Relaxed structures: CuMg on amorphous ZrO2

The learned potential PET-MAD made the oxide and the electrode by melting and quenching. DFT then relaxed the atoms toward forces of 0.1 eV/Å.

A periodic stack of oxide and electrode (Cu35Mg34O84Zr42), relaxed in r2SCAN:
195
Lattice="10.5 0 0 0 10.5 0 0 0 25.2991" pbc="T T T"
Zr 3.38 2.907 0.002
Zr 1.048 6.236 0.279
Zr 9.377 9.559 0.724
Zr 10.013 2.619 0.812
O 8.035 7.865 0.826
Zr 6.746 1.29 0.952
O 5.239 2.959 1.131
O 0.443 4.457 1.09
O 3.272 0.589 1.169
O 0.244 0.659 1.159
O 0.224 7.935 1.218
O 4.934 8.353 1.312
O 7.976 3.067 1.414
Zr 6.666 4.649 1.756
O 4.787 5.777 1.772
O 7.636 10.08 1.807
O 2.682 3.179 1.951
O 2.043 6.184 2.189
Zr 6.801 8.228 2.371
Zr 1.77 0.258 2.477
O 2.487 8.891 2.512
O 7.539 6.202 2.777
O 5.811 1.182 2.875
Zr 3.776 7.282 2.856
O 10.449 2.719 2.976
Zr 1.296 4.33 3.138
Zr 4.299 2.697 3.169
Zr 0.811 7.704 3.318
O 0.093 9.691 3.379
O 10.36 5.835 3.505
O 5.889 4.025 3.65
O 2.816 1.276 3.888
O 5.373 7.704 3.912
O 8.51 0.965 4.045
O 7.822 8.447 4.199
O 3.13 4.202 4.304
Zr 8.63 6.363 4.517
O 2.444 7.269 4.523
Zr 6.565 0.916 4.783
Zr 9.502 2.603 4.872
O 8.45 4.365 4.891
Zr 9.377 9.758 5.084
O 4.919 2.184 5.214
O 0.774 3.706 5.25
O 10.14 7.786 5.154
O 5.102 10.004 5.267
Zr 6.365 4.145 5.61
Zr 3.454 0.608 5.747
O 1.867 9.83 5.748
O 6.885 6.232 5.76
Zr 6.171 8.251 5.905
O 7.451 2.379 6.017
O 7.526 10.07 6.118
O 9.961 1.014 6.194
Zr 2.555 3.982 6.246
Zr 2.239 7.912 6.537
O 4.311 7.753 6.73
O 2.493 2.01 6.916
O 4.809 4.389 6.93
O 2.259 5.81 7.095
Mg 0.902 0.305 7.394
Mg 8.165 1.01 7.526
Mg 4.195 6.039 7.956
Mg 4.409 9.291 8.345
Cu 7.038 9.093 8.539
Mg 9.73 8.446 8.771
Mg 3.003 1.576 8.904
Mg 5.441 3.511 8.921
Mg 1.347 6.123 9.14
Cu 1.779 8.852 9.092
Mg 0.075 2.84 9.403
Cu 5.753 0.916 9.693
Cu 7.834 2.263 9.777
Mg 6.505 6.918 9.911
Cu 2.531 3.986 10.006
Cu 0.549 0.313 10.113
Cu 3.616 7.543 10.059
Mg 8.538 4.737 10.285
Cu 5.599 9.202 10.633
Mg 8.276 10.184 10.558
Cu 4.471 5.264 10.73
Cu 4.201 2.463 11.058
Mg 3.173 10.093 11.121
Cu 1.761 2.062 11.319
Cu 0.658 8.804 11.421
Cu 0.425 4.581 11.462
Mg 6.506 3.332 11.779
Mg 9.491 6.97 11.921
Mg 9.413 2.127 11.998
Mg 2.24 6.728 12.15
Cu 4.824 7.38 12.072
Cu 6.886 5.913 12.302
Cu 2.622 4.075 12.392
Cu 7.048 8.341 12.352
Mg 5.996 0.391 12.566
Mg 1.055 0.298 13.051
Cu 8.857 4.562 13.076
Mg 4.683 4.891 13.334
Cu 0.757 3.08 13.482
Mg 9.014 9.563 13.454
Mg 3.465 1.805 13.613
Cu 0.92 8.3 13.96
Mg 3.734 9.107 14.136
Cu 8.12 6.989 14.21
Mg 0.396 5.718 14.273
Cu 5.332 7.038 14.343
Mg 7.522 2.412 14.424
Cu 9.805 1.243 14.663
Cu 6.918 4.935 14.683
Cu 6.638 9.014 14.66
Cu 2.928 6.493 14.754
Cu 2.786 3.992 14.869
Cu 5.437 0.633 15.147
Cu 5.166 3.049 15.148
Cu 9.672 3.593 15.307
Cu 7.846 0.221 15.697
Cu 1.207 2.292 15.683
Mg 1.407 10.174 16.055
Cu 6.703 7.106 16.244
Mg 9.368 8.536 16.166
Cu 1.436 7.582 16.325
Mg 4.75 5.312 16.427
Cu 3.957 7.807 16.594
Mg 8.694 5.522 16.659
Mg 3.409 2.05 16.79
Mg 1.51 4.82 16.841
Mg 9.616 1.422 17.316
Mg 6.563 1.818 17.308
Mg 5.973 9.4 17.303
O 6.6 3.458 18.349
O 4.67 5.562 18.505
O 5.651 0.498 18.675
O 8.436 5.576 18.758
O 3.539 2.358 18.872
O 1.845 5.038 18.869
Zr 6.573 6.718 18.944
O 8.294 1.616 18.99
O 7.079 8.682 19.021
Zr 10.494 5.881 19.286
Zr 3.213 7.012 19.3
O 1.121 7.55 19.282
Zr 0.843 9.598 19.441
O 10.277 3.692 19.542
Zr 4.965 3.767 19.475
Zr 8.195 3.604 19.688
O 2.959 9.208 19.721
Zr 3.862 0.446 19.848
O 1.437 1.039 19.854
Zr 7.325 10.495 19.887
Zr 1.712 3.115 20.06
O 9.364 9.7 20.075
O 5.082 7.386 20.272
O 6.52 4.95 20.492
O 3.424 4.241 20.759
O 5.771 2.579 21.091
O 9.975 6.056 21.184
O 5.485 10.217 21.195
O 2.844 6.827 21.504
O 3.281 1.3 21.635
O 8.518 3.407 21.73
O 0.802 9.024 21.704
O 7.84 0.454 21.908
O 1.259 3.652 22.042
Zr 5.52 8.166 22.079
Zr 9.331 9.476 22.129
O 7.59 8.208 22.201
Zr 6.285 4.316 22.473
Zr 2.957 4.956 22.588
Zr 5.172 1.351 22.727
O 10.261 0.775 22.787
Zr 9.906 4.978 22.848
O 4.936 5.897 22.891
Zr 2.102 8.088 22.913
O 7.838 5.517 22.967
O 3.932 9.085 22.95
Zr 1.744 1.11 23.162
Zr 8.595 1.93 23.19
O 4.338 3.397 23.261
O 1.32 6.104 23.427
O 6.678 2.527 23.636
O 3.667 1.167 24.098
O 9.281 8.887 24.125
O 1.859 9.873 24.148
O 9.606 3.364 24.196
Zr 7.884 7.177 24.207
O 5.88 7.867 24.163
O 9.692 6.164 24.556
O 1.496 2.379 24.707
O 5.755 0.224 24.84
O 3.118 4.947 24.873
O 2.933 7.618 24.938
Zr 4.709 6.425 25.103
Zr 3.887 9.709 25.116
O 8.588 1.035 25.155
O 6.622 5.564 25.265

A periodic stack of oxide and electrode (Cu35Mg34O84Zr42), relaxed in r2SCAN:
195
Lattice="10.5 0 0 0 10.5 0 0 0 25.2142" pbc="T T T"
Zr 6.537 0.909 0.044
Zr 1.455 3.492 0.447
Zr 6.511 5.691 0.358
O 2.126 1.58 0.813
Zr 8.739 3.338 1.032
O 4.742 1.203 1.095
O 10.433 4.816 1.088
O 2.647 6.939 1.084
Zr 8.576 8.936 1.257
Zr 1.407 8.719 1.443
O 10.125 7.342 1.566
O 10.359 2.413 1.693
O 7.435 0.176 1.823
O 2.997 3.927 1.803
O 8.007 5.173 1.964
O 10.308 9.96 2.003
O 5.443 5.331 2.132
O 7.12 2.776 2.208
Zr 3.444 1.976 2.512
Zr 3.481 5.822 2.637
O 7.565 8.028 2.702
O 2.554 0.002 2.829
Zr 9.886 5.798 2.89
Zr 0.206 1.056 3.235
O 1.888 8.123 3.38
Zr 6.822 4.416 3.544
Zr 6.849 0.989 3.581
O 1.384 5.485 3.582
O 5.464 9.787 3.741
O 4.925 1.945 3.84
O 1.823 2.323 3.833
O 8.926 1.655 3.921
O 4.32 7.297 3.947
Zr 3.511 9.347 4.211
O 8.839 4.556 4.286
O 3.869 4.639 4.384
O 9.791 7.138 4.364
Zr 6.655 8.262 4.467
O 6.628 6.037 4.848
O 7.7 10.072 4.897
O 6.834 2.794 5.012
O 0.214 10.439 5.042
Zr 1.748 4.076 5.143
Zr 1.242 7.29 5.151
O 3.783 0.476 5.665
O 0.345 2.659 5.818
Zr 8.829 2.683 5.814
Zr 4.634 6.066 5.808
Zr 4.873 2.478 6.028
O 2.417 8.877 5.951
O 0.348 5.364 6.063
Zr 8.91 6.086 6.094
Zr 1.772 0.926 6.155
O 2.622 6.05 6.213
O 7.921 7.935 6.194
O 5.253 8.058 6.275
Zr 9.272 9.628 6.286
O 2.85 2.896 6.413
O 0.029 7.957 6.651
O 5.156 4.368 6.809
O 8.317 4.283 6.894
O 8.817 1.083 7.119
Mg 4.355 9.714 7.185
Mg 1.331 5.743 7.848
Mg 6.665 7.863 7.812
Mg 1.353 8.894 7.883
Mg 2.559 2.868 8.416
Mg 7.396 0.625 8.483
Cu 5.001 1.435 8.634
Mg 10.435 1.191 8.784
Mg 5.23 4.341 8.831
Mg 8.363 4.595 8.814
Cu 9.293 7.059 8.926
Cu 0.294 4.313 9.636
Cu 5.519 9.567 9.564
Mg 2.836 0.292 9.741
Mg 4.029 7.241 9.834
Cu 7.806 8.719 9.92
Cu 10.172 9.263 9.857
Cu 2.699 4.832 10.145
Cu 6.621 6.435 10.069
Mg 0.999 7.04 10.439
Cu 6.608 1.814 10.629
Cu 4.162 2.668 10.603
Cu 1.524 2.562 10.741
Cu 8.628 0.378 10.867
Cu 6.91 4.145 10.888
Mg 9.182 2.793 11.336
Mg 8.973 5.938 11.285
Cu 4.806 5.225 11.404
Cu 4.897 0.316 11.484
Cu 0.594 0.411 11.491
Cu 0.786 4.679 11.898
Mg 6.042 8.29 11.96
Mg 2.646 9.026 12.01
Cu 2.713 6.357 12.183
Mg 9.249 8.785 12.271
Cu 2.911 1.289 12.379
Cu 3 3.823 12.46
Cu 7.056 0.292 12.711
Mg 5.438 2.688 12.888
Cu 0.337 6.84 13.039
Cu 0.804 2.41 13.056
Mg 6.894 5.362 13.119
Cu 9.442 0.641 13.461
Mg 9.751 4.348 13.861
Mg 4.605 10.306 13.963
Mg 1.418 0.008 14.207
Cu 1.722 5.12 14.185
Mg 4.229 5.694 14.19
Cu 8.58 6.888 14.238
Cu 2.196 7.777 14.276
Cu 10.161 8.684 14.695
Mg 7.512 9.2 14.812
Mg 2.849 2.817 14.895
Mg 7.931 2.023 15.02
Cu 6.126 4.077 15.239
Cu 0.13 2.017 15.354
Cu 0.039 6.431 15.492
Cu 6.496 6.477 15.64
Cu 8.383 4.972 15.775
Cu 2.399 6.248 16.175
Mg 4.44 8.062 16.292
Cu 9.873 10.439 16.336
Mg 0.505 4.216 16.584
Mg 1.329 8.51 16.678
Mg 4.44 5.024 17.091
Mg 1.573 1.012 17.474
Mg 8.584 6.929 17.492
Mg 7.148 3.698 17.567
O 4.766 9.066 17.965
Mg 8.829 1.38 18.363
O 8.299 8.676 18.434
O 0.698 4.323 18.508
O 1.126 7.844 18.721
O 5.733 3.081 18.841
O 3.519 4.603 18.829
Zr 1.992 5.95 18.945
O 8.397 3.202 19.116
Zr 6.422 9.229 19.068
Zr 10.265 9.3 19.074
O 2.464 1.417 19.328
Zr 3.043 9.083 19.295
O 9.061 6.188 19.454
O 7.385 0.49 19.64
Zr 3.841 2.861 19.719
O 10.03 0.769 19.886
Zr 9.933 4.408 20.014
O 3.462 7.174 19.988
O 6.443 7.501 20.155
O 4.651 9.913 20.331
Zr 6.838 3.208 20.549
O 1.473 9.698 20.596
O 1.086 5.476 20.828
O 9.277 8.796 20.991
Zr 1.34 1.219 21.193
O 5.161 2.048 21.236
O 5.395 4.582 21.226
Zr 8.241 6.899 21.174
Zr 8.511 0.283 21.391
O 2.723 3.087 21.429
O 8.205 4.674 21.439
Zr 4.879 6.664 21.409
O 0.062 2.995 21.496
O 7.847 2.092 21.966
Zr 4.928 0.132 22.163
O 6.866 9.801 22.183
O 10.326 0.319 22.495
Zr 1.424 4.442 22.61
O 6.74 6.784 22.576
O 2.899 0.543 22.669
O 4.593 8.238 22.667
Zr 0.289 8.784 22.698
O 3.628 5.658 22.822
O 9.559 7.091 22.804
O 2.001 7.967 22.769
Zr 4.52 3.595 22.988
Zr 8.997 3.451 23.094
O 5.129 1.756 23.746
Zr 6.433 8.368 23.857
O 0.218 3.147 24.1
O 2.82 3.315 24.074
Zr 3.128 7.209 24.198
O 1.384 5.758 24.27
O 5.19 9.997 24.328
O 5.726 4.363 24.364
O 8.435 4.813 24.619
Zr 3.374 0.702 24.725
O 8.025 2.222 24.725
Zr 9.921 6.364 24.731
O 0.07 8.533 24.747
O 7.719 9.787 24.749
O 5.179 7.125 25.004
O 7.85 7.308 25.189
O 2.691 9.33 25.195

A periodic stack of oxide and electrode (Cu35Mg34O84Zr42), relaxed in r2SCAN:
195
Lattice="10.5 0 0 0 10.5 0 0 0 25.709" pbc="T T T"
O 5.114 2.72 0.005
O 2.549 2.437 0.091
Zr 3.523 4.343 0.179
O 5.194 5.679 0.182
Zr 7.14 9.763 0.199
Zr 7.227 2.52 0.351
O 9.113 3.544 0.405
O 1.314 8.392 0.422
O 8.281 0.882 0.976
O 0.428 1.277 0.952
O 9.108 9.008 0.958
O 2.489 5.856 1.055
O 7.46 6.334 1.246
O 5.665 0.602 1.307
O 2.886 0.155 1.364
O 10.228 6.173 1.601
Zr 5.455 7.018 1.707
O 0.915 3.69 1.804
O 4.129 8.489 1.853
O 6.724 8.703 2.051
Zr 2.102 1.954 2.246
O 7.047 3.372 2.181
O 3.605 3.73 2.302
Zr 1.891 9.014 2.298
Zr 9.33 4.16 2.404
Zr 8.762 7.519 2.432
Zr 9.684 0.295 2.459
Zr 1.931 5.162 2.989
Zr 5.002 9.994 3.061
Zr 5.382 2.723 3.189
O 10.377 8.773 3.227
O 1.222 0.36 3.267
O 1.992 7.17 3.321
O 3.845 1.268 3.431
O 9.627 2.384 3.377
O 8.385 5.58 3.47
O 5.417 6.461 3.589
O 6.309 1.101 3.948
O 0.16 4.765 4.114
O 3.252 9.326 4.139
O 1.965 2.678 4.347
O 8.727 10.46 4.304
O 8.319 7.738 4.621
O 5.928 9.247 4.796
O 5.296 3.571 4.934
O 2.808 5.328 4.893
Zr 2.327 0.51 5.132
Zr 6.053 7.267 5.246
Zr 0.033 2.841 5.26
Zr 9.188 5.891 5.297
Zr 2.422 7.472 5.262
Zr 10.024 9.18 5.372
Zr 7.204 0.174 5.573
O 0.336 0.916 5.724
O 0.255 7.149 5.694
O 8.85 3.899 5.927
Zr 3.27 3.643 6.029
O 1.563 9.243 5.972
O 7.157 5.832 6.156
O 4.247 7.417 6.176
O 3.362 1.564 6.524
Zr 6.745 3.823 6.476
O 7.229 1.846 6.745
O 1.338 3.69 6.715
O 8.585 9.522 6.739
O 4.757 4.125 7.322
Mg 4.05 8.084 8.055
Mg 8.067 8.501 8.386
Mg 3.753 0.985 8.501
Mg 1.054 4.405 8.491
Mg 7.735 1.62 8.688
Mg 0.725 7.556 8.788
Cu 5.808 9.674 8.917
Mg 4.898 4.821 9.121
Mg 8.53 5.414 9.255
Cu 5.648 7.332 9.942
Cu 2.353 9.532 9.881
Cu 6.034 0.974 10.358
Mg 2.992 6.77 10.438
Cu 1.837 1.385 10.649
Cu 9.446 7.499 10.625
Mg 10.343 9.997 10.565
Cu 2.244 3.845 10.69
Cu 0.639 5.626 10.764
Mg 10.133 2.967 10.86
Mg 7.092 3.57 11.106
Mg 7.483 9.234 11.138
Cu 8.209 1.197 11.383
Mg 4.187 2.448 11.439
Cu 7.324 6.597 11.405
Mg 4.55 9.397 11.35
Cu 9.152 5.21 11.917
Mg 5.016 5.462 11.976
Mg 1.013 7.592 12.515
Cu 10.304 0.997 12.61
Cu 2.458 5.325 12.624
Cu 6.092 0.812 12.721
Mg 2.224 10.297 12.689
Cu 8.968 7.72 13.031
Mg 1.623 2.716 13.052
Cu 3.675 7.457 13.184
Cu 5.768 3.295 13.425
Mg 6.22 7.952 13.509
Mg 8.506 2.782 13.572
Cu 3.985 1.565 13.814
Mg 7.603 5.503 13.915
Mg 8.231 10.349 13.861
Mg 0.124 5.16 14.036
Cu 0.141 9.613 14.105
Cu 4.423 9.768 14.14
Cu 3.529 3.793 14.357
Cu 5.016 5.593 14.476
Cu 2.224 8.516 14.808
Cu 10.381 1.536 14.99
Cu 2.489 5.985 14.985
Cu 6.019 1.403 15.083
Cu 0.109 7.497 15.277
Cu 8.164 7.955 15.281
Mg 2.267 0.606 15.483
Cu 1.543 3.374 15.641
Cu 6.676 3.698 15.594
Cu 6.457 9.602 15.59
Mg 4.475 7.742 15.828
Cu 9.586 3.702 15.978
Cu 8.155 1.741 16.187
Cu 6.547 6.121 16.237
Cu 8.934 5.992 16.282
Mg 9.5 9.844 16.531
Mg 4.296 4.504 16.833
Mg 0.863 5.498 16.981
Mg 1.816 8.395 17.403
Mg 0.106 2.013 17.637
Mg 6.495 0.59 17.745
Mg 7.8 4.153 17.816
Mg 6.129 7.42 18.363
O 1.482 6.684 18.562
O 4.126 4.362 18.956
O 6.504 9.383 18.968
O 2.282 9.686 18.99
O 5.122 1.219 19.08
O 9.778 8.623 19.351
O 6.955 3.965 19.556
Zr 3.16 5.968 19.629
Zr 4.367 9.822 19.603
O 0.505 1.832 19.684
O 4.374 7.645 19.657
Zr 0.567 10.195 19.913
Zr 5.226 2.954 20.152
O 9.469 5.073 20.174
Zr 0.084 6.864 20.165
O 6.884 6.874 20.193
Zr 7.92 8.937 20.389
Zr 0.079 3.429 20.806
O 1.466 5.149 20.799
Zr 7.616 5.146 21.119
O 1.42 7.993 21.086
O 8.956 0.014 21.177
O 3.727 0.192 21.302
O 3.693 2.924 21.524
O 9.094 7.41 21.541
O 3.852 5.917 21.55
Zr 5.349 7.383 21.689
O 1.166 0.008 21.812
O 6.284 1.493 21.834
O 6.02 4.119 21.811
O 8.924 3.033 21.868
O 7.006 8.963 22.302
Zr 2.497 1.399 22.443
O 1.259 3.103 22.473
Zr 2.466 4.896 22.736
Zr 5.35 10.269 22.664
Zr 8.519 1.199 22.805
O 4.08 8.472 22.822
O 6.976 6.33 22.868
Zr 2.005 8.676 22.926
Zr 5.571 2.953 23.372
Zr 8.628 7.995 23.469
O 4.196 1.382 23.603
O 2.034 6.687 23.62
O 3.984 4.259 23.869
O 0.17 8.377 23.889
O 10.118 1.537 24.067
O 6.997 1.382 24.237
O 8.672 9.935 24.234
O 2.152 10.409 24.187
O 7.052 3.927 24.454
O 9.252 6.297 24.588
O 1.409 4.586 24.768
O 5.328 9.871 24.762
O 7.097 7.936 24.917
Zr 7.198 5.858 25.012
Zr 0.121 10.041 25.344
Zr 0.42 2.864 25.376
Zr 0.717 6.573 25.418
Zr 4.092 0.775 25.604

A periodic stack of oxide and electrode (Cu35Mg34O84Zr42), relaxed in r2SCAN:
195
Lattice="10.5 0 0 0 10.5 0 0 0 25.9945" pbc="T T T"
O 5.97 3.862 0.18
Zr 7.763 5.296 0.241
Zr 7.127 8.798 0.203
Zr 6.736 1.562 0.346
O 8.589 3.141 0.269
Zr 3.78 10.068 0.391
Zr 4.469 5.277 0.575
O 10.349 1.369 1.009
O 8.321 7.246 1.186
O 2.472 0.988 1.251
O 2.917 6.409 1.275
O 10.375 9.14 1.367
O 0.495 3.876 1.461
O 5.343 8.855 1.461
O 4.962 1.094 1.584
O 3.335 3.901 1.667
O 0.308 6.582 1.94
O 2.746 9.142 2.108
O 7.943 4.609 2.216
O 5.376 6.097 2.234
O 7.433 1.686 2.3
Zr 9.158 2.746 2.272
Zr 1.008 0.036 2.391
Zr 1.744 5.154 2.468
Zr 3.616 2.148 2.747
Zr 4.049 7.73 2.716
Zr 6.357 10.406 2.96
Zr 9.35 7.595 3.057
O 8.075 9.272 3.273
O 10.032 1.148 3.557
Zr 6.535 5.069 3.598
O 2.107 1.232 3.819
O 5.058 3.593 3.854
O 9.949 3.709 3.945
O 2.752 6.528 3.91
O 5.111 8.863 4.123
O 4.798 1.04 4.201
O 2.235 3.868 4.204
O 0.078 8.938 4.181
O 7.86 6.591 4.269
O 10.431 6.35 4.721
O 7.359 0.884 4.801
Zr 0.684 2.391 4.882
O 7.449 3.844 5.035
Zr 9.004 10.254 5.041
O 5.382 6.045 5.12
Zr 6.011 2.352 5.405
Zr 3.681 4.91 5.36
Zr 1.41 7.551 5.498
Zr 9.218 4.91 5.583
Zr 4.304 9.98 5.631
O 2.43 9.325 5.723
Zr 6.771 7.332 6.069
O 10.431 0.869 6.154
O 7.843 9.03 6.215
O 4.461 3.424 6.465
O 10.444 3.598 6.473
O 2.817 6.3 6.51
O 5.327 0.836 6.822
O 5.159 8.546 6.81
O 7.987 5.916 6.878
Mg 1.302 10.239 7.232
Mg 6.626 9.924 7.787
Mg 10.21 2.198 7.934
Mg 3.901 7.257 7.937
Mg 4.114 2.16 8.003
Cu 0.771 7.856 8.252
Mg 7.303 5.508 8.699
Mg 7.21 2.244 8.796
Cu 2.053 1.287 9.276
Cu 8.774 0.323 9.419
Cu 6.054 7.718 9.704
Mg 8.556 8.31 9.888
Mg 3.866 9.793 9.873
Cu 4.787 5.706 9.989
Cu 8.981 3.778 10.063
Cu 2.406 7.617 10.09
Mg 1.504 3.615 10.325
Mg 0.712 9.729 10.277
Cu 5.154 1.522 10.479
Mg 0.184 6.257 10.537
Cu 6.656 10.102 10.475
Cu 10.34 1.725 10.585
Cu 6.341 3.861 10.637
Cu 3.955 3.55 10.914
Cu 2.735 5.689 11.429
Mg 7.834 5.843 11.544
Cu 4.416 7.708 11.502
Cu 2.917 1.239 11.565
Mg 7.735 1.889 11.557
Cu 9.022 10.283 11.812
Cu 6.708 8.217 12.121
Cu 4.92 10.086 12.219
Mg 9.914 3.78 12.432
Mg 5.025 5.379 12.563
Mg 2.313 8.658 12.628
Mg 5.258 2.337 12.938
Mg 0.69 0.857 13.025
Mg 9.349 8.053 12.953
Mg 2.57 3.294 13.31
Cu 7.371 3.955 13.379
Mg 1.265 5.878 13.518
Cu 8.918 1.767 13.837
Mg 7.202 10.203 13.85
Cu 6.947 6.42 13.922
Cu 9.238 5.722 14.099
Mg 3.45 0.473 14.274
Mg 4.943 8.154 14.336
Cu 0.238 3.261 14.758
Cu 9.684 10.014 14.806
Cu 6.814 2.044 14.953
Cu 0.117 7.612 15.149
Cu 1.578 9.391 15.094
Mg 5.341 4.846 15.476
Cu 4.5 2.445 15.584
Cu 1.179 1.244 15.67
Mg 8.395 4.045 15.779
Mg 8.09 7.792 15.826
Cu 2.501 3.795 15.887
Cu 0.381 5.329 15.921
Cu 5.483 0.129 16.008
Cu 9.19 1.506 16.197
Mg 2.438 6.886 16.317
Cu 3.48 9.335 16.44
Cu 7.779 10.177 16.938
Mg 0.06 9.929 17.303
Mg 6.678 2.028 17.442
Mg 0.412 3.102 17.407
Mg 3.187 1.249 17.491
Mg 5.577 8.925 18.082
O 0.484 9.972 19.274
O 7.073 2.164 19.387
O 0.596 3.101 19.38
O 5.38 7.358 19.384
O 7.716 5.683 19.526
O 3.001 1.381 19.587
O 5.649 10.083 19.85
Zr 7.613 0.131 19.87
O 0.209 6.632 19.906
O 5.005 4.392 20.164
Zr 0.796 1.249 20.347
Zr 7.035 3.937 20.25
O 2.825 8.156 20.284
Zr 7.232 7.297 20.415
Zr 0.395 4.791 20.523
Zr 4.096 6.475 20.624
Zr 0.769 8.442 20.566
O 2.515 4.965 20.714
Zr 3.79 10.106 20.689
Zr 3.551 3.067 20.796
O 8.621 8.93 20.756
O 9.342 1.231 20.896
O 8.979 4.131 21.328
O 1.849 10.241 21.593
O 1.705 2.502 21.8
O 5.753 6.607 21.841
O 4.238 1.322 21.96
O 7.139 0.206 22.112
O 6.67 3.205 22.103
O 8.335 6.906 22.315
O 4.469 9.215 22.436
O 0.531 5.289 22.516
O 0.341 8.411 22.546
O 3.316 6.955 22.628
Zr 8.424 1.925 22.656
O 3.807 3.779 22.72
Zr 8.661 8.946 22.89
Zr 9.048 5.225 23.183
Zr 5.476 0.286 23.447
Zr 2.347 5.307 23.412
O 9.365 0.267 23.532
Zr 2.325 8.726 23.573
Zr 2.626 1.974 23.673
O 9.529 3.2 23.762
Zr 5.248 7.289 23.837
Zr 5.644 3.642 23.883
O 6.755 8.755 23.934
O 6.926 1.87 24.185
O 7.286 4.925 24.164
O 3.194 0.064 24.279
O 4.368 5.387 24.51
O 4.478 2.138 24.593
O 1.59 6.761 24.61
O 0.901 1.431 24.672
O 1.921 3.759 24.69
O 9.236 8.433 24.913
O 3.914 8.274 24.967
O 9.63 5.577 25.262
O 1.274 9.163 25.28
O 5.629 10.402 25.457
Zr 10.122 10.435 25.456
Zr 0.127 3.109 25.56
O 6.199 6.743 25.7
O 8.16 0.091 25.966
Zr 0.187 7.395 25.988
